Relaxed structures from a DFT study of As on Ga's site in GaAl7N8 (Cm)

They can include metastable forms and reference structures, such as a clean host or a free molecule. Learned potentials proposed many of the starting structures, and made any amorphous part.

A periodic cell (Al28AsGa3N32, charge +2), relaxed in r2SCAN:
64
Lattice="-5.0094 -6.2314 -5.3961 5.0094 -6.2314 5.3961 -5.0098 -6.2314 5.3975" pbc="T T T"
Al -5.022 -7.774 -2.661
N -4.384 -9.332 -1.859
Al -2.489 -9.339 -1.808
N -4.41 -6.23 -1.799
Al -2.502 -6.229 -1.804
Al -2.489 -3.12 -1.809
N -6.971 -9.35 0
Ga -5.007 -9.338 -0.006
N -1.9 -9.344 -0.003
Al -5.009 -6.231 0.007
N -1.953 -6.229 -0.005
Ga 0 -6.23 0
N -1.901 -3.116 -0.004
N 0.585 -10.97 0.859
Al -7.458 -10.911 0.9
N -4.377 -10.944 0.907
Al -2.501 -10.86 0.924
Al -2.495 -7.781 0.905
N 0.618 -7.838 0.927
N -4.39 -7.745 0.938
Al -2.495 -4.678 0.905
N 0.618 -4.622 0.928
N 0.586 -1.49 0.859
N -6.91 -14.015 2.69
Al -5.002 -14.009 2.694
N -1.894 -14.02 2.698
N -6.91 -10.907 2.689
Al -5.002 -10.914 2.695
N -1.894 -10.902 2.698
Al -0.012 -10.918 2.735
Al -5.023 -7.827 2.691
N -1.905 -7.786 2.706
Al 0.003 -7.792 2.701
N -1.906 -4.674 2.706
Al 0.002 -4.668 2.702
N 0.625 -9.359 3.538
Al 2.495 -6.23 3.547
N -4.413 -15.573 3.592
Al -2.509 -15.577 3.592
N -4.386 -12.461 3.556
Al -2.496 -12.461 3.601
N -4.412 -9.35 3.593
Al -2.508 -9.345 3.593
Al -2.438 -6.23 3.6
N 0.609 -6.23 3.603
N -4.417 -6.23 3.67
Al -5.02 -15.545 5.368
N -1.905 -12.461 5.398
Al -5.021 -9.378 5.368
Ga 0.002 -9.353 5.391
N -1.962 -9.341 5.397
N -1.897 -6.23 5.396
Al 0.008 -6.229 5.391
N 3.179 -6.229 5.394
Al -2.498 -14.015 6.298
Al -2.498 -10.908 6.299
N 0.619 -10.947 6.333
Al -2.449 -7.779 6.296
Al 2.509 -7.83 6.319
N 0.633 -7.746 6.302
N -1.894 -14.016 8.101
N -1.894 -10.906 8.102
Al -0.013 -10.865 8.086
As -0.002 -12.461 10.79

A periodic cell (Al28AsGa3N32), relaxed in r2SCAN:
64
Lattice="-5.0094 -6.2314 -5.3961 5.0094 -6.2314 5.3961 -5.0098 -6.2314 5.3975" pbc="T T T"
Al -4.993 -7.789 -2.708
N -4.383 -9.349 -1.856
Al -2.486 -9.376 -1.796
N -4.42 -6.241 -1.803
Al -2.515 -6.241 -1.793
Al -2.485 -3.107 -1.796
N -1.896 -9.383 0.01
N -6.971 -9.333 -0.019
Ga -5.034 -9.311 -0.014
Al -5.011 -6.241 -0.002
N -1.948 -6.241 0.004
N -1.895 -3.099 0.01
Al -7.368 -10.931 0.897
Al -2.618 -10.9 0.909
N 0.734 -10.934 0.896
N 0.615 -7.855 0.9
Al -2.498 -7.807 0.9
N -4.39 -7.741 0.925
Al -2.499 -4.675 0.9
N 0.616 -4.627 0.9
N 0.732 -1.547 0.896
N -4.504 -10.833 0.979
N -6.918 -14.032 2.736
Al -5.032 -14.048 2.738
N -1.888 -14.028 2.67
N -6.917 -10.913 2.736
Al -5.031 -10.897 2.738
N -1.887 -10.918 2.67
Al 0.017 -10.924 2.689
Al -4.99 -7.793 2.704
N -1.905 -7.83 2.686
Al -0.021 -7.822 2.665
N -1.906 -4.652 2.686
Al -0.022 -4.659 2.665
N 0.627 -9.364 3.541
N 0.488 -6.241 3.464
N -4.416 -15.608 3.611
Al -2.514 -15.576 3.581
N -4.382 -12.473 3.554
Al -2.484 -12.473 3.576
Al -2.513 -9.37 3.581
N -4.416 -9.338 3.611
N -4.263 -6.241 3.604
Al -2.345 -6.241 3.61
Al 2.386 -6.241 3.563
Al -4.994 -15.612 5.394
Ga -5.007 -12.472 5.396
N -1.908 -12.473 5.388
N -1.962 -9.381 5.377
Ga -0.025 -9.4 5.383
Al -4.993 -9.332 5.394
As -5.012 -6.24 5.387
N -1.778 -6.241 5.399
Al 0.261 -6.241 5.395
N 2.309 -6.242 5.384
Al -2.503 -14.024 6.299
N 0.618 -10.972 6.321
Al -2.502 -10.922 6.299
Al -2.359 -7.782 6.293
Al 2.391 -7.815 6.306
N 0.505 -7.881 6.376
N -1.886 -14.006 8.101
N -1.886 -10.939 8.101
Al 0.019 -10.922 8.1

A periodic cell (Al28AsGa3N32, charge -2), relaxed in r2SCAN:
64
Lattice="-5.0094 -6.2314 -5.3961 5.0094 -6.2314 5.3961 -5.0098 -6.2314 5.3975" pbc="T T T"
Al -4.962 -7.76 -2.693
Al -2.466 -9.355 -1.781
N -4.355 -9.334 -1.836
N -4.407 -6.21 -1.773
Al -2.505 -6.216 -1.786
N -6.785 -12.43 0.022
Al -4.758 -12.441 0.009
N -1.883 -9.353 0.017
N -6.919 -9.3 -0.042
Ga -5.003 -9.299 0.003
Al -5.001 -6.226 0.026
N -1.954 -6.23 0.015
N -1.94 -3.132 0.017
Al -7.442 -10.87 0.923
Al -2.541 -10.892 0.91
Al -2.501 -7.794 0.923
N 0.606 -7.753 0.887
N -4.392 -7.736 0.948
Al -2.51 -4.676 0.913
N 0.611 -4.58 0.884
N -4.447 -10.827 0.976
N 0.783 -1.641 0.998
N 0.819 -10.587 1.096
N -1.869 -14.008 2.666
Al -4.994 -10.891 2.728
N -1.863 -10.901 2.686
Al 0.055 -10.866 2.686
N -1.874 -7.808 2.698
Al 0.006 -7.799 2.666
N -1.878 -4.627 2.683
Al 0 -4.621 2.655
N -6.887 -14.011 2.758
Al -5.01 -14.023 2.763
N -6.863 -10.907 2.762
Al -5.015 -7.782 2.78
N -4.209 -6.212 3.451
N 0.502 -6.203 3.474
Al 2.396 -6.25 3.549
N -4.397 -15.577 3.623
Al -2.493 -15.561 3.587
N -4.352 -12.456 3.559
Al -2.457 -12.449 3.58
N -4.364 -9.366 3.59
Al -2.485 -9.351 3.591
N 0.621 -9.304 3.619
Al 2.506 -9.34 3.594
Al -2.352 -6.21 3.622
As -5.203 -6.652 5.142
Al -4.959 -15.59 5.444
Ga -5.009 -12.412 5.393
N -1.899 -12.445 5.394
Ga -0.014 -9.36 5.418
N -1.941 -9.348 5.396
Al -5.022 -9.236 5.355
N 2.345 -6.233 5.379
Al -2.521 -14.019 6.274
Al -2.509 -10.886 6.298
N 0.612 -10.941 6.334
Al 2.407 -7.821 6.295
Al -2.373 -7.745 6.314
N 0.524 -7.834 6.403
N -1.931 -14.018 8.057
N -1.88 -10.925 8.108
Al 0.04 -10.903 8.124

A periodic cell (Al28AsGa3N32, charge -4), relaxed in r2SCAN:
64
Lattice="-5.0094 -6.2314 -5.3961 5.0094 -6.2314 5.3961 -5.0098 -6.2314 5.3975" pbc="T T T"
Al -4.957 -7.798 -2.686
Al -7.5 -9.357 -1.817
N -4.38 -9.354 -1.756
Al -2.505 -9.326 -1.812
N -4.417 -6.221 -1.755
Al -2.514 -6.22 -1.777
Al -2.505 -3.115 -1.812
N -6.93 -9.332 -0.051
N -6.751 -12.453 0.034
Al -4.719 -12.453 0.021
N -2.717 -12.452 0.043
Al 0.017 -9.458 0.024
Ga -5.022 -9.306 0.04
N -1.92 -9.336 0.011
N -1.978 -6.22 0.024
Ga -0.023 -6.221 -0.013
N -1.921 -3.104 0.011
Al 0.016 -2.984 0.023
N 0.582 -7.8 0.843
N 0.582 -4.642 0.844
Al -7.432 -10.9 0.933
Al -2.557 -10.872 0.918
Al -2.515 -7.784 0.933
Al -2.516 -4.657 0.933
N -4.462 -10.819 1.02
N -4.409 -7.739 0.953
N 0.855 -10.565 1.161
N 0.856 -1.879 1.161
N -1.873 -14.013 2.695
N -1.873 -10.891 2.695
Al 0.052 -10.876 2.709
N -1.809 -7.827 2.672
Al 0.064 -7.815 2.651
N -1.81 -4.614 2.673
Al 0.063 -4.627 2.652
N -6.855 -13.983 2.784
Al -4.996 -14.036 2.767
N -6.855 -10.92 2.784
Al -4.996 -10.869 2.766
Al -5.044 -7.71 2.804
N -4.045 -6.221 3.305
N 0.553 -6.221 3.471
N -4.387 -15.591 3.619
N -4.347 -12.452 3.559
Al -2.458 -12.452 3.579
N -4.388 -9.314 3.618
Al -2.491 -9.316 3.579
N 0.63 -9.32 3.64
Al -2.272 -6.221 3.61
Al 2.54 -6.22 3.554
N -1.921 -9.342 5.345
N -1.911 -12.452 5.386
Al -0.001 -12.452 5.442
Ga -0.013 -9.367 5.435
Al -2.552 -14.051 6.24
Al -2.553 -10.855 6.239
N 0.6 -10.934 6.349
Al -2.422 -7.774 6.329
Al 2.451 -7.801 6.315
N 0.547 -7.855 6.417
N -1.975 -14.078 7.991
N -1.975 -10.825 7.99
Al -0.035 -10.963 8.201
As -0.443 -12.452 10.252

A periodic cell (Al28AsGa3N32, charge -3, atomic moments summing to 0.6 μB), relaxed in r2SCAN:
64
Lattice="-5.0094 -6.2314 -5.3961 5.0094 -6.2314 5.3961 -5.0098 -6.2314 5.3975" pbc="T T T"
Al -4.968 -7.784 -2.691
Al -7.502 -9.354 -1.809
N -4.365 -9.35 -1.8
Al -2.483 -9.35 -1.792
N -4.415 -6.222 -1.761
Al -2.513 -6.226 -1.78
Al -2.502 -3.115 -1.804
Al -4.749 -12.456 0.025
N -2.682 -12.47 0.043
N -6.777 -12.448 0.022
N -1.904 -9.356 0.018
Al 0.029 -9.43 0.035
N -6.931 -9.327 -0.041
Ga -5.016 -9.314 0.012
Al -5.004 -6.229 0.033
N -1.965 -6.228 0.021
Ga -0.01 -6.203 -0.003
N -1.924 -3.11 0.014
Al -7.441 -10.896 0.931
Al -2.559 -10.884 0.925
N -4.399 -7.751 0.933
Al -2.506 -7.795 0.925
N 0.592 -7.789 0.864
Al -2.508 -4.664 0.918
N 0.6 -4.61 0.868
N -4.462 -10.83 1
N 0.827 -10.607 1.134
N 0.783 -1.727 1.075
N -1.879 -14.02 2.696
N -1.872 -10.897 2.699
Al 0.05 -10.876 2.711
N -1.833 -7.827 2.681
Al 0.042 -7.812 2.661
N -1.834 -4.623 2.673
Al 0.039 -4.632 2.658
N -6.879 -14.006 2.769
Al -5.009 -14.034 2.768
N -6.863 -10.919 2.775
Al -4.998 -10.883 2.752
Al -5.027 -7.76 2.766
N -4.098 -6.225 3.292
N 0.544 -6.22 3.487
N -4.393 -15.592 3.62
N -4.355 -12.458 3.564
Al -2.463 -12.456 3.581
N -4.381 -9.337 3.606
Al -2.491 -9.333 3.59
N 0.627 -9.316 3.63
Al -2.304 -6.222 3.601
Al 2.485 -6.249 3.574
N -1.905 -12.454 5.389
Ga -0.023 -9.361 5.424
N -1.942 -9.346 5.378
Al -5.005 -9.209 5.396
Al -2.54 -14.04 6.253
Al -2.529 -10.88 6.271
N 0.609 -10.933 6.324
Al -2.432 -7.757 6.32
Al 2.423 -7.822 6.324
N 0.53 -7.849 6.414
N -1.955 -14.057 8.017
N -1.922 -10.887 8.05
Al 0.013 -10.928 8.14
As -0.382 -12.569 10.247

A periodic cell (Al28AsGa3N32, charge -1, atomic moments summing to 0.6 μB), relaxed in r2SCAN:
64
Lattice="-5.0094 -6.2314 -5.3961 5.0094 -6.2314 5.3961 -5.0098 -6.2314 5.3975" pbc="T T T"
Al -4.972 -7.781 -2.699
Al -2.475 -9.365 -1.79
N -4.37 -9.348 -1.845
N -4.413 -6.229 -1.793
Al -2.511 -6.23 -1.796
Al -2.491 -3.108 -1.801
N -6.788 -12.452 0.009
Al -4.756 -12.45 0.006
N -1.893 -9.362 0.009
N -6.956 -9.322 -0.029
Ga -5.028 -9.312 -0.008
Al -5.006 -6.235 0.003
N -1.95 -6.234 0.004
N -1.913 -3.115 0.012
Al -7.447 -10.912 0.901
Al -2.582 -10.88 0.915
Al -2.5 -7.799 0.903
N 0.612 -7.811 0.895
N -4.392 -7.743 0.923
Al -2.504 -4.676 0.901
N 0.616 -4.62 0.893
N -4.474 -10.828 0.977
N 0.731 -10.777 0.983
N 0.771 -1.633 0.956
N -6.899 -14.024 2.744
Al -5.018 -14.037 2.742
N -1.874 -14.019 2.665
N -6.9 -10.909 2.738
Al -5.02 -10.896 2.727
N -1.88 -10.906 2.681
Al 0.032 -10.899 2.674
Al -5.002 -7.795 2.718
N -1.891 -7.819 2.687
Al -0.008 -7.812 2.666
N -1.889 -4.64 2.679
Al -0.009 -4.647 2.662
N -4.231 -6.234 3.496
N 0.501 -6.227 3.476
N -4.407 -15.592 3.609
Al -2.505 -15.569 3.581
N -4.369 -12.465 3.553
Al -2.472 -12.46 3.573
N -4.395 -9.352 3.599
Al -2.5 -9.361 3.586
N 0.628 -9.337 3.572
Al -2.346 -6.226 3.612
Al 2.397 -6.244 3.557
As -5.115 -6.543 5.214
Al -4.979 -15.612 5.417
Ga -5.006 -12.455 5.391
N -1.903 -12.462 5.386
N -1.946 -9.368 5.384
Ga -0.014 -9.381 5.391
Al -5.003 -9.311 5.378
N 2.353 -6.22 5.387
Al -2.512 -14.021 6.284
N 0.617 -10.957 6.319
Al -2.502 -10.908 6.295
Al -2.359 -7.767 6.302
Al 2.407 -7.813 6.298
N 0.522 -7.853 6.378
N -1.906 -14.011 8.077
N -1.88 -10.933 8.102
Al 0.033 -10.911 8.103

A periodic cell (Al28AsGa3N32, charge +1, atomic moments summing to 0.7 μB), relaxed in r2SCAN:
64
Lattice="-5.0094 -6.2314 -5.3961 5.0094 -6.2314 5.3961 -5.0098 -6.2314 5.3975" pbc="T T T"
Al -5.021 -7.81 -2.658
N -4.387 -9.364 -1.837
Al -2.494 -9.357 -1.807
N -4.42 -6.242 -1.809
Al -2.513 -6.24 -1.803
Al -2.492 -3.126 -1.806
N -6.974 -9.354 -0.007
Ga -5.021 -9.358 -0.008
N -1.909 -9.357 -0.002
Al -5.005 -6.241 -0.002
N -1.957 -6.241 -0.005
Ga -0.007 -6.24 -0.008
N -1.905 -3.125 -0.001
Al -7.479 -10.908 0.909
N -4.407 -10.949 0.916
Al -2.524 -10.884 0.917
N 0.617 -10.849 0.936
N -4.399 -7.773 0.91
Al -2.506 -7.796 0.9
N 0.61 -7.824 0.921
Al -2.507 -4.685 0.9
N 0.612 -4.657 0.921
N 0.618 -1.632 0.937
N -6.91 -14.026 2.702
Al -5.01 -14.022 2.702
N -1.903 -14.033 2.697
N -6.91 -10.919 2.7
Al -5.009 -10.922 2.702
N -1.902 -10.913 2.695
Al -0.011 -10.905 2.738
Al -5.021 -7.828 2.67
N -1.902 -7.807 2.696
Al -0.002 -7.803 2.696
N -1.903 -4.676 2.696
Al -0.003 -4.68 2.695
N -4.376 -6.242 3.509
N -4.425 -15.589 3.594
Al -2.519 -15.589 3.589
N -4.385 -12.472 3.555
Al -2.493 -12.472 3.599
N -4.421 -9.357 3.593
Al -2.516 -9.358 3.59
N 0.624 -9.35 3.558
Al -2.453 -6.242 3.579
N 0.582 -6.241 3.595
Al 2.475 -6.243 3.555
Al -5.021 -15.549 5.385
N -1.901 -12.472 5.397
Al -5.017 -9.394 5.383
N -1.961 -9.358 5.39
Ga -0.008 -9.355 5.388
As -5 -6.242 5.392
N -1.92 -6.241 5.396
Al -0.002 -6.242 5.393
N 3.046 -6.241 5.392
Al -2.508 -14.023 6.293
Al -2.507 -10.921 6.294
N 0.61 -10.942 6.307
Al -2.468 -7.807 6.306
N 0.604 -7.764 6.314
Al 2.486 -7.831 6.314
N -1.902 -14.026 8.093
N -1.903 -10.92 8.095
Al -0.012 -10.887 8.067

A periodic cell (Al28AsGa3N32, charge -1, atomic moments summing to 0.6 μB), relaxed in r2SCAN:
64
Lattice="-5.0094 -6.2314 -5.3961 5.0094 -6.2314 5.3961 -5.0098 -6.2314 5.3975" pbc="T T T"
Al -4.998 -7.789 -2.714
N -4.384 -9.353 -1.832
Al -2.494 -9.347 -1.805
N -4.422 -6.225 -1.796
Al -2.52 -6.226 -1.8
Al -2.489 -3.102 -1.789
N -6.879 -12.456 0
N -6.955 -9.327 -0.012
Ga -5.022 -9.334 -0.02
N -1.922 -9.341 0.008
N -1.965 -6.224 0.001
Ga -0.01 -6.231 -0.008
N -1.908 -3.108 0.009
Al 0.009 -3.091 0.01
Al -7.435 -10.895 0.922
N -4.463 -10.897 0.947
Al -2.582 -10.881 0.907
N -4.403 -7.761 0.892
Al -2.512 -7.785 0.9
N 0.608 -7.814 0.898
Al -2.518 -4.663 0.904
N 0.604 -4.652 0.899
N 0.745 -10.726 1.039
N 0.669 -1.69 0.982
N -6.91 -14.008 2.72
Al -5.022 -14.013 2.713
N -1.896 -14.017 2.696
N -6.892 -10.9 2.737
Al -5.014 -10.898 2.727
N -1.895 -10.898 2.684
Al 0.018 -10.883 2.728
Al -4.994 -7.8 2.672
N -1.878 -7.817 2.678
Al 0 -7.806 2.673
N -1.887 -4.643 2.685
Al -0.004 -4.649 2.673
N -4.244 -6.258 3.357
N 0.526 -6.228 3.542
N -4.402 -15.558 3.585
Al -2.509 -15.568 3.588
N -4.379 -12.457 3.555
Al -2.484 -12.461 3.584
N -4.416 -9.341 3.595
Al -2.513 -9.342 3.585
N 0.63 -9.323 3.583
Al -2.408 -6.236 3.575
Al 2.418 -6.223 3.563
As -5.152 -18.319 5.176
Al -5.01 -15.596 5.381
N -1.905 -12.455 5.39
Al 0.002 -12.455 5.398
N -1.962 -9.349 5.378
Ga -0.026 -9.347 5.4
Al 0.07 -6.236 5.398
N 2.669 -6.244 5.395
Al -2.512 -14.012 6.289
Al -2.519 -10.898 6.284
N 0.598 -10.924 6.308
Al -2.508 -7.777 6.298
N 0.559 -7.792 6.345
Al 2.455 -7.81 6.315
N -1.898 -14.003 8.093
N -1.921 -10.911 8.076
Al -0.005 -10.903 8.111

A periodic cell (Al28AsGa3N32, charge -2), relaxed in r2SCAN:
64
Lattice="-5.0094 -6.2314 -5.3961 5.0094 -6.2314 5.3961 -5.0098 -6.2314 5.3975" pbc="T T T"
Al -5.031 -7.724 -2.717
Al -2.49 -9.357 -1.785
N -4.381 -9.333 -1.847
Al -2.512 -6.231 -1.768
Al -2.49 -3.104 -1.785
N -4.394 -6.231 -1.739
N -2.672 -12.463 0.003
N -1.893 -9.38 0.03
N -6.956 -9.329 -0.001
Ga -5.027 -9.323 -0.029
Al -4.989 -6.231 0.035
N -1.947 -6.231 0.034
Ga 0 -6.231 0.015
N -1.893 -3.082 0.03
As -0.214 -12.462 0.521
Al -7.394 -10.923 0.905
N -4.396 -7.782 0.887
Al -2.512 -7.8 0.932
N 0.627 -7.829 0.899
Al -2.512 -4.662 0.931
N 0.627 -4.633 0.899
Al -2.611 -10.892 0.955
N -4.498 -10.843 0.986
N 0.772 -10.775 0.989
N 0.771 -1.686 0.988
Al -5.024 -14.042 2.747
N -1.943 -14.044 2.739
Al -0.021 -10.969 2.679
Al -5.023 -10.883 2.747
N -1.943 -10.881 2.738
N -1.864 -7.837 2.694
Al 0.002 -7.819 2.674
Al -4.971 -7.744 2.703
N -1.864 -4.625 2.694
Al 0.002 -4.643 2.674
N -6.901 -14.014 2.754
N -6.9 -10.91 2.754
N -4.188 -6.231 3.248
N 0.629 -9.36 3.55
N 0.528 -6.231 3.47
N -4.425 -15.602 3.614
Al -2.526 -15.597 3.614
N -4.39 -12.462 3.571
Al -2.495 -12.462 3.608
N -4.425 -9.323 3.614
Al -2.526 -9.328 3.614
Al -2.429 -6.231 3.581
Al 2.443 -6.231 3.581
Al -4.98 -15.609 5.405
N -1.898 -12.462 5.414
N -1.948 -9.363 5.396
Ga -0.019 -9.37 5.367
Al -4.981 -9.316 5.404
N -1.787 -6.231 5.391
Al 0.243 -6.231 5.391
Al -2.493 -14.023 6.311
Al -2.493 -10.902 6.311
N 0.613 -10.911 6.284
Al -2.385 -7.769 6.301
N 0.511 -7.851 6.382
Al 2.398 -7.802 6.351
N -1.888 -14.009 8.106
N -1.889 -10.915 8.106
Al 0.038 -10.949 8.099

A periodic cell (Al28AsGa3N32, charge -3, atomic moments summing to 0.6 μB), relaxed in r2SCAN:
64
Lattice="-5.0094 -6.2314 -5.3961 5.0094 -6.2314 5.3961 -5.0098 -6.2314 5.3975" pbc="T T T"
Al -4.984 -7.795 -2.751
Al -7.513 -9.351 -1.793
N -4.402 -9.373 -1.807
Al -2.521 -9.339 -1.802
N -4.416 -6.245 -1.777
Al -2.513 -6.235 -1.786
Al -2.48 -3.115 -1.784
Al -0.039 -9.457 -0.009
N -6.923 -9.337 -0.013
Ga -4.999 -9.343 0.004
N -1.974 -9.275 0.008
Ga -0.017 -6.275 0
Al -5.012 -6.236 0.023
N -1.972 -6.219 0.021
N -1.895 -3.114 0.021
As -0.393 -11.962 0.16
Al -7.352 -10.929 0.923
Al -2.515 -10.903 0.881
N 0.6 -7.863 0.882
N -4.421 -7.762 0.915
Al -2.541 -7.767 0.931
Al -2.523 -4.666 0.932
N 0.602 -4.706 0.883
N -4.446 -10.874 0.988
N 0.872 -10.683 1.08
N 0.821 -1.894 1.075
Al -5.01 -14.051 2.748
N -1.896 -14.025 2.699
Al -4.986 -10.907 2.746
N -1.913 -10.889 2.73
Al 0.014 -10.927 2.694
Al -4.987 -7.776 2.719
N -1.88 -7.833 2.693
Al -0.01 -7.837 2.657
Al -0.01 -4.655 2.659
N -1.884 -4.643 2.698
N -6.877 -14.009 2.761
N -6.857 -10.915 2.77
N -4.22 -6.272 3.357
N 0.492 -6.247 3.454
Al 2.396 -6.234 3.528
N -4.393 -15.59 3.613
N -4.367 -12.48 3.567
Al -2.477 -12.466 3.593
N -4.416 -9.345 3.615
Al -2.518 -9.342 3.606
N 0.64 -9.349 3.582
Al -2.419 -6.245 3.618
N 2.305 -6.289 5.333
N -1.91 -12.476 5.404
N -1.921 -9.38 5.372
Ga -0.008 -9.388 5.403
Al -4.97 -9.341 5.429
N -1.776 -6.252 5.409
Al 0.258 -6.263 5.393
Al -2.518 -14.049 6.289
Al -2.523 -10.898 6.287
N 0.6 -10.948 6.333
Al -2.438 -7.804 6.315
Al 2.447 -7.813 6.313
N 0.543 -7.874 6.397
N -1.9 -14.02 8.089
N -1.929 -10.907 8.079
Al -0.002 -10.959 8.191

A periodic cell (Al28AsGa3N32, charge -3, atomic moments summing to 0.6 μB), relaxed in r2SCAN:
64
Lattice="-5.0094 -6.2314 -5.3961 5.0094 -6.2314 5.3961 -5.0098 -6.2314 5.3975" pbc="T T T"
Al -4.986 -7.76 -2.704
Al -7.515 -9.348 -1.798
N -4.359 -9.339 -1.82
Al -2.47 -9.337 -1.792
N -4.403 -6.217 -1.777
Al -2.502 -6.223 -1.788
Al -2.509 -3.123 -1.811
N -6.779 -12.439 0.006
Al -4.728 -12.431 -0.014
N -6.922 -9.313 -0.032
Ga -5.008 -9.305 0
N -1.887 -9.341 0.013
Al -5.002 -6.224 0.023
N -1.965 -6.24 0.018
Ga -0.008 -6.183 -0.005
N -1.96 -3.181 0
Al -0.027 -3 -0.011
Al -7.442 -10.888 0.909
Al -2.544 -10.87 0.916
Al -2.517 -7.792 0.93
N 0.612 -7.757 0.87
N -4.402 -7.747 0.932
Al -2.531 -4.69 0.926
N 0.611 -4.596 0.873
N -4.447 -10.824 0.993
N 0.827 -10.564 1.07
N 0.875 -1.784 1.079
Al 0.034 -10.905 2.639
Al 0.006 -7.806 2.649
Al 0.005 -4.622 2.65
Al -4.975 -14.014 2.741
N -1.904 -14.031 2.726
Al -4.999 -10.868 2.741
N -1.888 -10.894 2.698
N -1.868 -7.817 2.693
N -1.864 -4.623 2.686
N -6.846 -14.001 2.762
N -6.867 -10.916 2.75
Al -5.001 -7.726 2.791
N -4.199 -6.186 3.32
N 0.514 -6.213 3.448
Al 2.417 -6.222 3.516
N -4.404 -15.576 3.61
Al -2.465 -12.453 3.59
N -4.356 -12.439 3.561
N -4.384 -9.327 3.611
Al -2.493 -9.338 3.599
N 0.619 -9.322 3.578
Al -2.41 -6.213 3.607
N 2.345 -6.168 5.328
Al -4.965 -15.584 5.422
N -1.902 -12.446 5.401
N -1.906 -9.348 5.378
Ga 0.02 -9.346 5.39
As 4.63 -6.683 5.581
Al -2.513 -14.027 6.281
Al -2.508 -10.87 6.282
N 0.598 -10.924 6.304
Al -2.341 -7.758 6.313
Al 2.508 -7.791 6.277
N 0.583 -7.814 6.38
N -1.918 -14.017 8.072
N -1.889 -10.895 8.083
Al 0.034 -10.913 8.108

A periodic cell (Al56AsGa7N64, charge +2), relaxed in r2SCAN:
128
Lattice="-10.0192 -6.2314 0.0014 10.0192 -6.2314 -0.0014 -0.0004 -6.2314 10.7936" pbc="T T T"
N -1.901 -9.349 0.001
N 3.042 -9.349 0.001
N -6.9 -6.232 0.004
Al -4.978 -6.231 0.001
Ga -0.007 -6.231 -0.001
N 3.102 -6.231 0.002
Al 4.999 -6.231 0.001
N 8.191 -6.232 0
N -1.901 -3.113 0.001
N 3.042 -3.113 0.001
N 0.588 -10.971 0.867
Al -2.506 -10.862 0.932
Al 2.571 -10.913 0.905
Al -7.448 -7.781 0.907
N -4.4 -7.763 0.926
Al -2.505 -7.785 0.913
N 0.613 -7.837 0.926
Al 2.508 -7.784 0.911
Al 7.514 -7.833 0.931
N 5.643 -7.744 0.915
N -4.4 -4.699 0.925
Al -2.505 -4.677 0.913
Al 2.508 -4.679 0.911
N 5.643 -4.717 0.915
N 0.613 -4.625 0.926
N 0.588 -1.493 0.867
Al -0.009 -14.015 2.747
Al -5.005 -10.91 2.705
N -1.89 -10.903 2.7
Al -0.009 -10.911 2.747
N 3.106 -10.91 2.696
N -6.914 -7.784 2.697
Al -5.002 -7.789 2.71
N -1.9 -7.794 2.701
Al -0.003 -7.787 2.707
N 3.117 -7.786 2.697
Al 5.015 -7.784 2.704
N 8.129 -7.791 2.699
Al -5.001 -4.673 2.71
N -1.9 -4.669 2.701
Al -0.003 -4.676 2.707
N 3.117 -4.678 2.697
N 0.634 -9.351 3.543
N 0.634 -3.112 3.543
Al -2.493 -12.463 3.61
N 0.599 -12.463 3.596
Al 2.507 -12.463 3.602
Al -7.485 -9.351 3.601
Al 7.507 -9.355 3.601
N -4.413 -9.35 3.596
Al -2.512 -9.34 3.603
Al 2.534 -9.344 3.6
N 5.606 -9.344 3.594
N -4.385 -6.231 3.561
Al -2.488 -6.231 3.6
N 0.598 -6.231 3.597
Al 2.505 -6.232 3.594
N 5.641 -6.231 3.558
N -1.894 -12.463 5.4
Al 0.01 -12.463 5.409
N 3.059 -12.463 5.396
Ga -10.015 -9.347 5.397
N -6.908 -9.347 5.402
Al -5.001 -9.347 5.4
N -1.947 -9.348 5.397
Ga 0.004 -9.347 5.396
N 3.111 -9.347 5.4
Al 5.019 -9.347 5.398
N 8.073 -9.346 5.396
Ga -5.008 -6.231 5.4
N -1.9 -6.231 5.401
Al 0.003 -6.231 5.396
N 3.057 -6.231 5.395
Ga 5.011 -6.231 5.395
Al -2.501 -14.016 6.303
N 0.619 -13.992 6.32
Al 2.514 -14.023 6.302
Al -7.502 -10.903 6.299
N -4.394 -10.872 6.321
Al -2.501 -10.909 6.303
N 0.619 -10.933 6.319
Al 2.514 -10.903 6.302
N 5.629 -10.872 6.324
Al 7.518 -10.907 6.293
N -4.39 -7.821 6.325
Al -2.501 -7.787 6.294
Al 2.517 -7.792 6.298
N 5.625 -7.821 6.319
N 0.621 -7.746 6.335
N 0.621 -4.717 6.334
Al -0.013 -17.096 8.083
N -1.896 -14.017 8.099
Al 0.002 -14.011 8.092
N 3.116 -14.023 8.1
N -6.916 -10.904 8.104
Al -5.003 -10.902 8.094
N -1.896 -10.909 8.099
Al 0.002 -10.915 8.091
N 3.117 -10.903 8.1
Al 5.014 -10.904 8.097
N 8.126 -10.907 8.102
Al -5.006 -7.79 8.098
N -1.894 -7.788 8.104
Al -0.013 -7.831 8.084
N 3.104 -7.79 8.102
Al 5.017 -7.792 8.092
Al 7.504 -12.463 8.943
Al -2.499 -15.568 8.989
N 0.594 -15.578 8.995
Al 2.502 -15.572 8.986
Al -7.434 -12.463 9
N -4.424 -12.463 8.993
Al -2.516 -12.463 8.986
N 0.623 -12.463 8.962
Al 2.519 -12.463 8.991
N 5.624 -12.463 9.01
Al -2.499 -9.357 8.988
Al 2.502 -9.354 8.986
N -4.389 -9.346 8.96
N 0.594 -9.348 8.995
N 5.63 -9.348 8.959
N 0.598 -6.232 9.069
Ga 5.008 -15.573 10.789
Al -0.013 -15.546 10.765
N -1.96 -12.463 10.791
Al -0.014 -9.379 10.765
Ga 5.008 -9.352 10.789
As 0.003 -6.232 10.791
